Relaxed crystal structures

Ba3SiO (R-3c), relaxed in r2SCAN:
{"group": "R-3c", "cell": {"a": 7.619, "c": 18.397}, "sites": [["Ba", "18e", 0.434, 0, 0.25], ["Si", "6a", 0, 0, 0.25], ["O", "6b", 0, 0, 0]]}

Ba3SiO (R-3), relaxed in r2SCAN:
{"group": "R-3", "cell": {"a": 7.444, "c": 21.057}, "sites": [["Ba", "18f", 0.3241, 0.0619, 0.2438], ["Si", "6c", 0, 0, 0.3688], ["O", "6c", 0, 0, 0.1665]]}

K3NaO (Pm-3m), relaxed in r2SCAN:
{"group": "Pm-3m", "cell": {"a": 5.551}, "sites": [["K", "3d", 0.5, 0, 0], ["Na", "1b", 0.5, 0.5, 0.5], ["O", "1a", 0, 0, 0]]}

Ra3SiO (Pnma), relaxed in r2SCAN:
{"group": "Pnma", "cell": {"a": 7.944, "b": 11.086, "c": 7.762}, "sites": [["Ra", "4c", 0.0188, 0.25, 0.079], ["Ra", "8d", 0.2058, 0.0416, 0.707], ["Si", "4c", 0.4537, 0.25, -0.013], ["O", "4a", 0, 0, 0]]}

Ba3SnO (P63/mmc), relaxed in r2SCAN:
{"group": "P6_3/mmc", "cell": {"a": 7.723, "c": 12.725}, "sites": [["Ba", "6g", 0.5, 0, 0], ["Ba", "6h", 0.8302, 0.6604, 0.25], ["Sn", "2a", 0, 0, 0], ["Sn", "2c", "1/3", "2/3", 0.25], ["O", "4f", "1/3", "2/3", 0.6223]]}

Ba3SnO (P63/mmc), relaxed in HSEsol:
{"group": "P6_3/mmc", "cell": {"a": 7.605, "c": 6.339}, "sites": [["Ba", "6h", 0.1636, 0.3272, 0.25], ["Sn", "2d", "1/3", "2/3", 0.75], ["O", "2a", 0, 0, 0]]}

Ba3SiO (P63/m), relaxed in HSEsol:
{"group": "P6_3/m", "cell": {"a": 7.444, "c": 6.18}, "sites": [["Ba", "6h", 0.3293, 0.1043, 0.25], ["Si", "2c", "1/3", "2/3", 0.25], ["O", "2b", 0, 0, 0]]}

Ba3GeO (P63/m), relaxed in HSEsol:
{"group": "P6_3/m", "cell": {"a": 7.468, "c": 6.199}, "sites": [["Ba", "6h", 0.3282, 0.1035, 0.25], ["Ge", "2c", "1/3", "2/3", 0.25], ["O", "2b", 0, 0, 0]]}

Ba3SiO (P63/m), relaxed in r2SCAN:
{"group": "P6_3/m", "cell": {"a": 7.54, "c": 6.272}, "sites": [["Ba", "6h", 0.3288, 0.1027, 0.25], ["Si", "2c", "1/3", "2/3", 0.25], ["O", "2b", 0, 0, 0]]}
